Relaxed surfaces of Si2ZnZr2As2 (P-4m2)

Miller indices refer to the conventional cell with roughly a = 3.6 Å, c = 9.8 Å. A slab's termination, or an adsorbate's site, needn't be the most stable one. Unless it was free, the lattice is the bulk crystal's, which may come from another functional.

A (001) slab (8 As, 8 Si, 4 Zn and 8 Zr atoms), relaxed in PBEsol with the first 14 atoms held:
28
Lattice="3.6051 0 0 0 7.2102 0 0 0 32.5727" pbc="T T F"
Si 0 0 12.311
Si 1.803 1.803 12.311
Si 0 3.605 12.311
Si 1.803 5.408 12.311
Zr 1.803 0 14.451
Zr 1.803 3.605 14.451
As 0 1.803 15.45
As 0 5.408 15.45
Zn 0 0 17.123
Zn 0 3.605 17.123
As 1.803 0 18.795
As 1.803 3.605 18.795
Zr 0 1.803 19.794
Zr 0 5.408 19.794
Zn 0 4.212 7.469
Zn 0 6.603 7.469
As 1.803 0.028 9.095
As 1.803 3.577 9.095
Zr 0 1.803 10.159
Zr 0 5.408 10.195
Si 0 0 21.934
Si 1.803 1.803 21.94
Si 0 3.605 21.934
Si 1.803 5.408 21.939
Zr 1.803 0 24.102
Zr 1.803 3.605 24.102
As 0 1.803 24.958
As 0 5.408 24.959
